Relaxed structures from a DFT study of an O vacancy holding one H in amorphous In-Zn oxide (In:Zn = 2:1)

They can include metastable forms and reference structures, such as a clean host or a free molecule. Learned potentials proposed many of the starting structures, and made any amorphous part.

A periodic cell (HIn48O95Zn24, charge +1), relaxed in r2SCAN:
168
Lattice="13.0532 0 0 0 13.0532 0 0 0 13.0532" pbc="T T T"
O 9.937 8.804 0.195
O 0.249 7.846 0.336
Zn 4.421 4.625 0.384
Zn 10.29 10.758 0.442
In 0.924 12.242 0.382
O 5.27 6.32 0.599
O 4.762 11.431 0.572
O 5.243 0.971 0.738
O 7.155 3.486 0.734
Zn 6.593 10.532 0.704
In 11.07 0.731 0.802
O 9.264 12.677 0.809
O 11.992 11.816 0.877
In 7.4 5.563 1.027
Zn 3.468 7.227 1.042
O 2.455 0.553 1.128
O 12.644 5.007 1.051
O 2.666 5.457 1.064
O 12.964 1.534 1.223
O 9.512 4.872 1.246
O 7.938 7.536 1.574
O 3.288 9.008 1.651
O 4.08 3.199 1.783
Zn 5.927 2.448 1.9
In 0.183 6.872 2.125
In 4.164 12.805 2.09
Zn 8.769 3.082 2.217
In 12.376 3.303 2.229
Zn 9.701 8.351 2.214
Zn 7.991 12.98 2.185
O 10.516 2.101 2.326
O 7.153 11.142 2.366
O 1.247 11.513 2.433
O 10.312 10.277 2.477
In 12.298 10.819 2.824
In 1.066 0.751 2.863
O 7.43 1.678 2.882
Zn 10.27 5.485 2.937
In 2.742 4.306 2.988
O 6.502 5.495 3.042
O 11.197 7.205 3.025
O 0.367 8.87 3.111
In 6.746 7.572 3.321
In 2.377 9.854 3.273
O 1.11 2.914 3.465
O 1.377 5.824 3.505
O 4.009 11.44 3.622
O 11.666 4.396 3.82
Zn 5.755 10.582 3.788
O 12.313 12.988 3.753
O 8.995 4.232 3.856
O 8.512 8.691 3.917
O 9.124 12.85 3.899
In 8.88 10.779 3.99
Zn 10.653 0.978 4.057
O 2.623 0.779 4.186
O 5.307 8.733 4.273
O 5.392 0.903 4.645
In 12.133 8.205 4.75
In 7.426 0.627 4.93
In 7.319 4.846 4.885
O 7.032 11.466 4.914
O 3.583 3.946 5
O 11.914 10.303 4.955
In 0.133 5.122 5.068
H 2.368 9.604 5.064
Zn 10.261 3.675 5.276
O 7.033 6.855 5.433
Zn 12.784 12.153 5.404
In 1.899 2.28 5.5
Zn 4.893 2.548 5.528
In 3.845 12.706 5.481
O 10.114 1.797 5.749
O 0.293 7.015 5.874
In 8.614 8.204 5.946
O 6.599 3.284 6.115
O 9.185 10.319 6.19
O 1.505 11.986 6.218
O 10.574 7.717 6.3
In 5.329 7.973 6.274
O 11.665 4.491 6.434
O 1.293 4.066 6.48
O 0.248 1.564 6.629
O 8.886 4.873 6.559
O 3.514 1.516 6.713
O 4.928 11.425 6.718
In 3.102 5.024 6.886
In 7.208 11.034 6.908
O 7.956 0.094 6.967
In 11.173 10.166 6.957
In 2.122 10.158 7.093
O 11.632 12.278 7.052
O 3.741 8.873 7.349
O 7.033 8.864 7.264
O 4.792 6.199 7.381
In 10.076 0.626 7.503
In 10.497 5.87 7.533
O 0.204 9.377 7.503
In 12.584 3.174 7.776
In 7.83 3.637 7.789
Zn 0.52 7.355 7.778
In 0.574 13.005 7.921
O 2.097 6.259 8.339
O 8.795 2.077 8.722
O 3.696 3.806 8.672
O 2.605 11.631 8.657
In 3.585 1.728 8.819
O 11.974 6.779 8.804
In 4.665 11.618 8.753
O 10.775 9.735 8.905
In 7.375 0.448 9.039
O 5.284 0.601 8.991
O 10.896 4.208 8.964
Zn 5.266 5.078 9.011
O 9.004 6.712 9.005
Zn 7.494 7.973 8.975
O 6.838 11.317 8.994
O 11.696 1.406 9.134
In 3.571 7.714 9.081
O 1.656 1.143 9.379
O 9.389 12.619 9.43
O 0.62 3.81 9.468
O 6.915 4.33 9.547
Zn 13.031 9.75 9.463
O 0.053 11.713 9.554
O 1.876 8.794 9.732
O 5.699 8.194 9.829
Zn 9.429 10.703 9.885
In 10.544 7.955 9.98
In 2.41 4.82 10.099
In 10.258 2.681 10.287
In 12.25 5.287 10.316
O 4.162 6.024 10.348
O 8.469 9.06 10.422
Zn 8.464 5.537 10.497
In 2 12.302 10.566
In 11.561 12.701 10.557
In 6.529 10.019 10.72
O 4.619 11.008 10.825
In 0.451 2.276 10.962
O 12.322 8.728 10.973
O 7.118 1.091 11.162
O 3.549 0.618 11.313
O 1.033 5.932 11.274
O 8.924 3.864 11.41
O 10.777 6.367 11.526
O 11.839 3.571 11.61
In 1.26 8.043 11.566
O 10.279 11.35 11.579
O 0.305 0.314 11.692
In 6.914 3.167 11.669
In 5.42 7.143 11.725
O 10.454 1.112 11.789
In 8.743 12.881 11.844
O 7.469 6.399 11.943
O 1.989 3.339 11.961
O 4.861 3.436 11.953
In 5.371 12.815 11.954
O 3.378 8.02 12.15
O 7.134 11.579 12.079
O 1.852 10.907 12.154
Zn 8.203 8.151 12.648
O 6.31 8.998 12.589
Zn 10.539 4.707 12.714
Zn 11.535 7.948 12.66
In 3.635 9.977 12.755
In 3.45 2.053 12.906
Zn 1.149 4.883 12.97

A periodic cell (HIn48O95Zn24, charge +1), relaxed in HSE06:
168
Lattice="13.0532 0 0 0 13.0532 0 0 0 13.0532" pbc="T T T"
O 9.95 8.806 0.193
O 0.255 7.795 0.328
Zn 4.428 4.628 0.401
Zn 10.303 10.76 0.432
In 0.905 12.295 0.389
O 4.768 11.4 0.525
O 5.28 6.326 0.584
O 5.241 0.945 0.725
O 7.147 3.498 0.733
Zn 6.599 10.533 0.678
In 11.061 0.726 0.799
O 9.267 12.673 0.78
O 11.992 11.822 0.882
In 7.397 5.565 1.039
Zn 3.494 7.243 1.046
O 2.457 0.56 1.148
O 12.697 4.972 1.091
O 2.685 5.468 1.091
O 9.503 4.854 1.24
O 12.961 1.482 1.259
O 7.953 7.524 1.586
O 3.267 9.033 1.644
O 4.075 3.193 1.783
Zn 5.931 2.426 1.882
In 4.157 12.746 2.009
In 0.187 6.855 2.13
Zn 8.772 3.069 2.238
In 12.401 3.273 2.237
Zn 9.717 8.352 2.211
Zn 8.003 12.953 2.17
O 10.529 2.087 2.321
O 7.154 11.123 2.355
O 1.237 11.518 2.428
O 10.32 10.278 2.489
In 12.295 10.825 2.827
In 1.077 0.726 2.898
O 7.434 1.649 2.868
Zn 10.293 5.444 2.923
In 2.735 4.295 2.991
O 11.205 7.181 3.02
O 6.53 5.511 3.057
O 0.345 8.874 3.098
In 6.778 7.57 3.336
In 2.349 9.86 3.257
O 1.129 2.889 3.463
O 1.37 5.81 3.508
O 4.035 11.485 3.6
O 11.678 4.356 3.825
Zn 5.755 10.573 3.772
O 12.321 12.96 3.774
O 8.997 4.224 3.87
O 8.527 8.69 3.924
O 9.124 12.826 3.895
In 8.88 10.765 3.992
Zn 10.657 0.956 4.056
O 2.569 0.751 4.273
O 5.335 8.721 4.271
O 5.434 0.953 4.703
In 12.112 8.2 4.73
In 7.437 0.585 4.915
In 7.343 4.869 4.899
O 7.033 11.451 4.914
O 3.569 3.965 4.998
H 2.387 9.649 5.028
O 11.902 10.279 4.968
In 0.124 5.122 5.061
Zn 10.265 3.659 5.289
O 7.052 6.866 5.447
Zn 12.769 12.12 5.428
In 1.892 2.285 5.526
In 3.906 12.744 5.463
Zn 4.903 2.595 5.561
O 10.125 1.777 5.752
O 0.258 7.014 5.849
In 8.614 8.219 5.95
O 6.56 3.398 6.164
O 9.182 10.318 6.196
O 10.558 7.714 6.299
In 5.327 7.981 6.266
O 1.446 11.973 6.297
O 11.669 4.501 6.436
O 1.293 4.082 6.468
O 8.902 4.862 6.574
O 3.522 1.544 6.716
O 0.25 1.592 6.671
O 4.92 11.459 6.723
In 3.096 5.038 6.87
In 7.204 11.038 6.906
O 7.953 0.093 6.961
In 11.171 10.159 6.962
In 2.119 10.182 7.139
O 11.598 12.271 7.069
O 7.024 8.875 7.249
O 3.718 8.871 7.326
O 4.769 6.22 7.359
In 10.059 0.625 7.507
In 10.497 5.869 7.526
O 0.219 9.369 7.528
In 12.582 3.199 7.778
In 7.827 3.654 7.799
Zn 0.503 7.351 7.751
In 0.526 13.025 7.943
O 2.097 6.269 8.322
O 8.775 2.082 8.711
O 3.678 3.819 8.664
O 2.627 11.61 8.702
In 3.577 1.745 8.798
O 11.97 6.752 8.8
In 4.67 11.65 8.757
O 10.783 9.719 8.899
In 7.365 0.451 9.032
O 5.275 0.627 9.003
O 10.908 4.19 8.957
Zn 5.247 5.095 8.998
O 9.01 6.72 9.001
Zn 7.5 7.997 8.965
O 6.817 11.327 8.975
O 11.664 1.379 9.125
In 3.57 7.726 9.063
O 1.667 1.145 9.381
O 9.345 12.628 9.447
O 0.619 3.807 9.469
O 6.904 4.356 9.531
Zn 13.047 9.758 9.482
O 0.054 11.729 9.572
O 5.696 8.195 9.827
O 1.898 8.785 9.771
Zn 9.455 10.706 9.883
In 10.556 7.94 9.958
In 2.397 4.848 10.062
In 10.255 2.668 10.268
In 12.236 5.273 10.319
O 4.146 6.044 10.338
O 8.465 9.081 10.394
Zn 8.421 5.538 10.478
In 2.002 12.333 10.57
In 11.574 12.725 10.572
In 6.532 10.021 10.71
O 4.641 11.012 10.815
In 0.467 2.3 10.974
O 12.33 8.694 10.961
O 7.121 1.094 11.159
O 3.552 0.609 11.342
O 1.026 5.904 11.265
O 8.911 3.85 11.38
O 10.774 6.359 11.51
O 11.827 3.561 11.591
In 1.259 7.994 11.563
O 10.305 11.369 11.564
O 0.3 0.351 11.69
In 6.913 3.154 11.685
In 5.424 7.155 11.719
O 10.448 1.119 11.791
In 8.751 12.88 11.818
O 7.465 6.392 11.948
In 5.378 12.809 11.93
O 2 3.329 11.973
O 4.876 3.429 11.972
O 7.141 11.588 12.055
O 3.379 8.028 12.162
O 1.854 10.978 12.171
Zn 11.539 7.929 12.647
O 6.347 8.99 12.567
Zn 10.453 4.685 12.66
Zn 8.211 8.136 12.659
In 3.592 9.985 12.734
In 3.464 2.052 12.909
Zn 1.179 4.881 12.982

A periodic cell (In48O96Zn24), relaxed in r2SCAN:
168
Lattice="13.0532 0 0 0 13.0532 0 0 0 13.0532" pbc="T T T"
O 9.93 8.835 0.196
Zn 4.43 4.642 0.408
O 0.229 7.892 0.384
Zn 10.323 10.786 0.433
In 0.953 12.26 0.396
O 4.777 11.44 0.52
O 5.284 6.335 0.6
O 5.249 0.981 0.705
O 7.153 3.488 0.72
Zn 6.613 10.573 0.658
In 11.105 0.747 0.782
O 9.303 12.694 0.773
O 12.033 11.831 0.886
In 7.403 5.555 1.046
O 2.459 0.576 1.134
O 12.714 5.04 1.104
O 2.687 5.489 1.096
Zn 3.504 7.255 1.054
O 12.993 1.549 1.234
O 9.523 4.857 1.247
O 7.995 7.505 1.601
O 3.293 9.03 1.646
O 4.091 3.209 1.792
Zn 5.942 2.435 1.893
In 4.17 12.79 2.029
Zn 8.792 3.091 2.223
In 12.397 3.32 2.227
In 0.24 6.9 2.169
Zn 9.74 8.377 2.224
Zn 8.046 12.987 2.164
O 10.542 2.116 2.309
O 7.212 11.181 2.302
O 10.384 10.293 2.462
O 1.314 11.506 2.47
In 12.378 10.806 2.828
In 1.095 0.756 2.888
O 7.468 1.68 2.857
Zn 10.288 5.499 2.929
In 2.756 4.323 3.008
O 6.486 5.489 3.026
O 11.237 7.217 3.027
O 0.451 8.883 3.213
In 6.803 7.569 3.346
In 2.502 9.799 3.389
O 1.116 2.934 3.486
O 1.403 5.837 3.56
O 4.063 11.481 3.601
Zn 5.848 10.668 3.696
O 12.338 13.01 3.746
O 11.657 4.394 3.825
O 8.99 4.255 3.851
O 8.583 8.725 3.914
O 9.189 12.862 3.866
Zn 10.69 1.011 4.041
In 8.984 10.793 4.018
O 2.67 0.838 4.185
O 5.421 8.842 4.159
O 5.458 0.977 4.666
In 12.112 8.215 4.779
In 7.487 0.64 4.905
In 7.318 4.892 4.89
O 11.856 10.316 4.948
O 7.115 11.511 4.865
O 3.581 3.984 5.017
In 0.119 5.107 5.078
Zn 10.24 3.686 5.286
O 2.931 9.183 5.332
O 7.032 6.878 5.4
Zn 12.74 12.174 5.41
In 3.902 12.749 5.441
In 1.925 2.313 5.519
Zn 4.907 2.596 5.55
O 10.082 1.797 5.731
O 0.198 6.982 5.922
In 8.544 8.218 5.953
O 1.49 11.96 6.127
O 6.542 3.414 6.178
In 4.957 8.397 6.177
O 9.182 10.33 6.226
O 10.526 7.747 6.315
O 1.299 4.09 6.504
O 11.662 4.46 6.451
O 0.286 1.563 6.645
O 8.911 4.875 6.553
O 5.024 11.515 6.65
O 3.538 1.531 6.712
In 3.073 5.133 6.86
In 7.213 11.072 6.88
O 7.963 0.123 6.963
In 2.112 10.132 7.013
In 11.169 10.176 6.973
O 11.628 12.294 7.062
O 6.907 8.923 7.179
O 4.629 6.492 7.337
In 10.071 0.65 7.515
In 10.505 5.895 7.521
O 0.196 9.392 7.513
In 12.59 3.162 7.798
In 7.83 3.687 7.806
Zn 0.484 7.388 7.803
O 3.943 9.344 7.855
In 0.675 12.975 7.891
O 2.063 6.325 8.368
O 3.704 3.857 8.623
O 2.553 11.781 8.595
O 8.742 2.098 8.73
In 4.604 11.416 8.682
In 3.602 1.735 8.809
O 11.942 6.81 8.826
Zn 5.235 5.209 8.914
Zn 7.45 8.019 8.866
O 10.817 9.777 8.932
In 7.316 0.44 9.019
O 10.88 4.246 8.977
O 8.971 6.749 8.966
O 6.823 11.307 8.975
O 5.22 0.5 9.065
O 11.638 1.443 9.1
In 3.555 7.774 9.155
O 1.646 1.219 9.386
O 9.354 12.652 9.441
O 0.603 3.847 9.486
O 6.867 4.441 9.507
Zn 13.019 9.773 9.489
O 0.056 11.746 9.552
O 1.822 8.826 9.794
O 5.747 8.164 9.87
Zn 9.432 10.739 9.868
In 10.5 7.988 9.987
In 2.405 4.849 10.079
In 10.236 2.703 10.267
In 12.233 5.318 10.332
O 4.153 6.047 10.341
O 8.482 9.088 10.345
Zn 8.407 5.586 10.454
In 11.571 12.737 10.539
In 1.999 12.344 10.556
In 6.546 10.015 10.703
O 4.601 10.974 10.809
In 0.459 2.313 10.988
O 12.287 8.732 11
O 7.109 1.124 11.147
O 3.517 0.637 11.345
O 1.028 5.949 11.292
O 8.889 3.899 11.37
O 10.75 6.385 11.537
O 11.818 3.594 11.617
In 1.23 8.058 11.609
O 10.301 11.379 11.565
O 0.299 0.348 11.7
In 6.893 3.191 11.663
In 5.445 7.142 11.731
O 10.46 1.145 11.774
In 8.75 12.909 11.812
In 5.359 12.828 11.866
O 1.997 3.369 11.978
O 4.85 3.469 11.953
O 7.488 6.399 11.971
O 7.134 11.609 12.027
O 3.384 8.024 12.144
O 1.855 10.942 12.145
O 6.356 9.008 12.59
Zn 10.443 4.706 12.657
Zn 11.517 7.942 12.677
Zn 8.204 8.145 12.701
In 3.627 9.986 12.736
In 3.458 2.076 12.916
Zn 1.175 4.91 12.986

A periodic cell (HIn48O95Zn24, net moment 1 μB), relaxed in r2SCAN:
168
Lattice="13.0532 0 0 0 13.0532 0 0 0 13.0532" pbc="T T T"
Zn 4.524 4.52 0.33
O 9.762 9.079 0.271
O 6.647 3.72 0.441
O 1.228 7.311 0.425
In 0.924 12.139 0.356
O 5.122 6.359 0.521
O 4.706 11.447 0.544
Zn 9.946 11.042 0.578
In 11.063 0.864 0.738
O 5.312 0.963 0.702
O 9.182 12.908 0.749
Zn 6.533 10.609 0.764
O 11.907 11.95 0.816
O 12.473 5.049 0.94
Zn 3.209 7.12 0.939
In 7.332 5.565 1.033
O 12.945 1.692 1.147
O 2.74 5.228 1.064
O 2.482 0.447 1.155
O 9.393 4.7 1.215
O 3.492 8.96 1.395
O 12.619 9.153 1.622
O 7.849 7.501 1.659
Zn 5.865 2.538 1.819
O 3.99 3.061 1.787
In 12.9 7.031 1.977
Zn 7.901 0.188 2.126
In 12.334 3.393 2.249
In 4.38 12.817 2.171
Zn 8.847 3.098 2.337
Zn 9.62 8.499 2.285
O 7.007 11.507 2.327
O 10.54 2.093 2.391
O 1.12 11.494 2.4
O 10.054 10.521 2.547
In 0.979 0.792 2.731
O 7.367 1.925 2.83
O 10.958 7.196 2.793
In 2.467 9.939 2.845
In 12.101 10.879 2.752
In 2.671 4.338 2.941
Zn 10.126 5.532 2.916
O 6.369 5.475 3.053
O 1.043 3.005 3.401
O 1.149 6.022 3.351
In 6.563 7.577 3.358
O 3.835 11.391 3.625
O 12.242 12.989 3.735
O 11.59 4.476 3.816
O 8.962 4.303 3.908
O 8.249 8.836 3.86
In 8.479 10.938 3.862
O 8.885 13.021 3.964
Zn 10.58 0.956 4.115
O 2.352 0.836 4.192
O 5.175 0.806 4.379
O 5.098 8.592 4.507
Zn 5.214 10.501 4.725
O 12.323 10.191 4.802
O 3.47 3.977 4.917
In 7.23 4.807 4.875
In 7.213 0.776 4.97
In 0.008 5.378 5.008
In 0.735 8.715 5.081
O 6.82 11.434 5.136
Zn 4.755 2.54 5.3
Zn 10.251 3.757 5.312
H 2.426 9.544 5.326
In 1.743 2.396 5.437
O 7.082 6.832 5.393
Zn 12.842 12.136 5.351
In 3.494 12.792 5.463
O 10.216 1.876 5.799
In 8.684 8.188 5.781
O 6.658 2.935 5.853
O 9.347 10.335 5.998
O 0.838 6.962 6.077
O 1.473 12.081 6.34
O 1.163 4.179 6.379
O 11.602 4.741 6.412
In 5.41 7.825 6.476
O 10.517 7.768 6.515
O 4.33 11.222 6.516
O 3.443 1.603 6.586
O 0.141 1.668 6.616
O 8.771 4.836 6.605
In 11.272 9.91 6.791
O 7.972 0.117 6.922
In 2.962 5.091 6.874
In 7.639 10.996 6.982
O 11.596 12.169 6.959
O 4.89 5.9 7.127
O 7.193 8.836 7.235
O 0.331 9.384 7.247
In 2.336 10.25 7.191
In 10.116 0.604 7.48
In 10.388 5.936 7.63
In 12.557 3.332 7.685
In 7.769 3.461 7.689
O 3.919 8.827 7.662
In 0.354 0.053 7.929
Zn 0.646 7.368 8.047
O 2.237 6.229 8.498
O 3.552 3.75 8.593
In 4.741 11.482 8.638
O 5.24 0.497 8.699
In 3.574 1.693 8.711
O 8.843 2.005 8.668
O 2.716 11.473 8.82
O 10.916 4.162 8.898
Zn 5.177 4.981 8.859
O 11.997 6.81 8.901
O 11.002 9.678 8.896
O 6.825 11.266 8.885
In 7.325 0.452 8.969
Zn 7.615 7.942 8.966
O 11.699 1.277 9.117
O 9.039 6.661 9.149
O 1.659 1.095 9.319
O 6.553 3.792 9.293
O 0.622 3.779 9.421
In 3.528 7.758 9.387
Zn 12.961 9.8 9.417
O 9.3 12.55 9.379
O 1.491 8.635 9.577
O 0.068 11.721 9.551
Zn 9.625 10.698 9.84
O 5.869 8.17 9.852
In 2.504 4.687 10.21
In 10.595 7.953 10.16
In 10.204 2.699 10.255
In 12.258 5.223 10.299
O 4.298 5.93 10.325
O 8.604 9.118 10.33
In 2.005 12.341 10.553
In 11.611 12.709 10.623
In 6.666 10.009 10.727
Zn 8.8 5.605 10.826
O 4.756 10.993 10.783
In 0.424 2.279 10.929
O 7.01 1.042 11.046
O 8.693 3.743 11.236
O 1.029 5.892 11.182
O 3.552 0.586 11.3
O 12.266 8.815 11.268
In 6.67 3.166 11.405
O 10.662 6.193 11.454
O 11.785 3.523 11.569
In 1.184 7.998 11.552
O 3.432 8.155 11.58
O 10.299 11.388 11.589
O 0.338 0.317 11.708
O 10.434 1.137 11.726
In 5.496 7.127 11.702
In 8.717 12.935 11.726
O 4.595 3.372 11.753
O 1.887 3.333 11.983
O 7.54 6.476 12.024
In 5.374 12.799 11.958
O 1.857 10.846 12.091
O 7.19 11.578 12.089
In 3.749 9.97 12.538
O 6.296 9.059 12.627
Zn 8.144 8.2 12.821
In 3.354 2.008 12.925
Zn 10.772 4.806 12.899
Zn 1.143 5.068 13.004
Zn 11.683 9.104 13.033

A periodic cell (HIn48O95Zn24, net moment 1 μB), relaxed in HSE06:
168
Lattice="13.0532 0 0 0 13.0532 0 0 0 13.0532" pbc="T T T"
Zn 11.692 9.087 -0.001
Zn 4.535 4.525 0.332
O 9.771 9.088 0.278
In 0.898 12.185 0.343
O 6.66 3.734 0.442
O 1.206 7.278 0.401
O 5.104 6.372 0.496
O 4.704 11.424 0.509
Zn 9.942 11.046 0.591
O 5.297 0.926 0.709
In 11.048 0.858 0.738
Zn 6.53 10.601 0.74
O 9.177 12.908 0.736
O 11.903 11.953 0.819
O 12.48 5.008 0.948
Zn 3.203 7.123 0.925
In 7.34 5.572 1.038
O 2.458 0.468 1.143
O 2.741 5.226 1.083
O 12.931 1.655 1.175
O 9.389 4.691 1.217
O 3.429 8.985 1.353
O 12.643 9.14 1.643
O 7.849 7.502 1.667
Zn 5.876 2.515 1.788
O 3.994 3.055 1.763
In 12.918 7.011 1.979
Zn 7.897 0.153 2.132
In 4.29 12.774 2.085
In 12.341 3.368 2.26
Zn 9.646 8.488 2.288
O 7.065 11.444 2.312
O 10.543 2.08 2.389
Zn 8.846 3.085 2.355
O 1.118 11.512 2.373
O 10.079 10.514 2.565
In 12.115 10.873 2.749
In 0.97 0.774 2.753
O 7.365 1.896 2.822
O 10.979 7.166 2.76
In 2.438 9.947 2.818
In 2.674 4.314 2.935
Zn 10.152 5.498 2.907
O 6.413 5.491 3.066
O 1.147 6.005 3.347
O 1.056 2.986 3.393
In 6.605 7.571 3.385
O 3.829 11.403 3.588
O 12.25 12.972 3.747
O 11.61 4.448 3.824
O 8.977 4.291 3.924
O 8.292 8.813 3.881
In 8.492 10.912 3.864
O 8.876 12.997 3.978
Zn 10.575 0.934 4.118
O 2.34 0.828 4.208
O 5.197 0.819 4.483
O 5.14 8.593 4.512
Zn 5.202 10.512 4.704
O 12.322 10.19 4.806
O 3.47 3.976 4.906
In 7.262 4.816 4.885
In 7.213 0.736 4.983
In 0.007 5.388 4.998
In 0.743 8.759 5.111
O 6.83 11.405 5.131
Zn 4.777 2.562 5.341
Zn 10.261 3.742 5.332
H 2.432 9.553 5.333
In 1.744 2.403 5.433
O 7.095 6.826 5.417
Zn 12.836 12.12 5.372
In 3.51 12.82 5.468
O 10.237 1.856 5.808
In 8.678 8.193 5.809
O 6.666 2.993 5.882
O 9.344 10.33 6.031
O 0.765 6.996 6.052
O 1.177 4.199 6.354
O 11.613 4.756 6.412
O 1.47 12.1 6.369
In 5.405 7.83 6.476
O 10.499 7.777 6.544
O 4.314 11.245 6.517
O 3.423 1.624 6.593
O 0.161 1.697 6.642
O 8.792 4.833 6.628
In 11.266 9.91 6.809
O 7.964 0.108 6.926
In 2.975 5.08 6.87
In 7.629 10.991 6.98
O 11.584 12.172 6.973
O 4.871 5.919 7.129
O 7.182 8.833 7.238
In 2.341 10.276 7.198
O 0.335 9.415 7.254
In 10.103 0.605 7.488
In 10.391 5.936 7.632
O 3.899 8.817 7.648
In 12.572 3.362 7.67
In 7.765 3.483 7.706
In 0.332 0.069 7.934
Zn 0.634 7.369 8.034
O 2.233 6.229 8.472
O 3.549 3.755 8.595
In 4.735 11.515 8.642
O 5.231 0.521 8.71
In 3.563 1.707 8.694
O 8.822 2.006 8.661
O 10.926 4.146 8.888
Zn 5.166 5.001 8.87
O 11.992 6.794 8.905
O 11.012 9.674 8.908
O 6.8 11.268 8.863
O 2.727 11.443 8.853
In 7.32 0.447 8.968
Zn 7.623 7.951 8.973
O 11.665 1.251 9.112
O 9.056 6.67 9.156
O 1.667 1.097 9.314
O 6.572 3.85 9.307
O 0.619 3.776 9.41
In 3.512 7.763 9.374
Zn 12.97 9.818 9.428
O 9.261 12.55 9.386
O 1.472 8.611 9.578
O 0.069 11.743 9.559
O 5.869 8.167 9.855
Zn 9.64 10.7 9.853
In 10.203 2.692 10.244
In 2.48 4.712 10.175
In 10.607 7.946 10.151
In 12.239 5.209 10.292
O 4.267 5.949 10.325
O 8.601 9.131 10.325
In 2.002 12.368 10.546
In 11.616 12.732 10.63
In 6.662 10.01 10.716
Zn 8.799 5.609 10.834
O 4.767 10.999 10.776
In 0.435 2.301 10.928
O 7.013 1.044 11.043
O 8.699 3.737 11.216
O 1.007 5.868 11.169
O 3.555 0.575 11.32
O 12.265 8.793 11.28
In 6.688 3.169 11.406
O 11.79 3.511 11.547
O 10.667 6.186 11.451
In 1.166 7.953 11.532
O 3.411 8.177 11.555
O 10.315 11.413 11.582
O 0.33 0.353 11.696
O 10.424 1.144 11.73
In 5.495 7.141 11.694
In 8.721 12.933 11.715
O 4.63 3.356 11.766
In 5.38 12.796 11.943
O 1.911 3.336 11.958
O 7.533 6.47 12.033
O 1.85 10.912 12.092
O 7.189 11.586 12.064
In 3.707 9.987 12.501
O 6.318 9.053 12.602
Zn 8.147 8.197 12.83
In 3.37 2.018 12.907
Zn 10.781 4.808 12.905
Zn 1.153 5.06 13.005
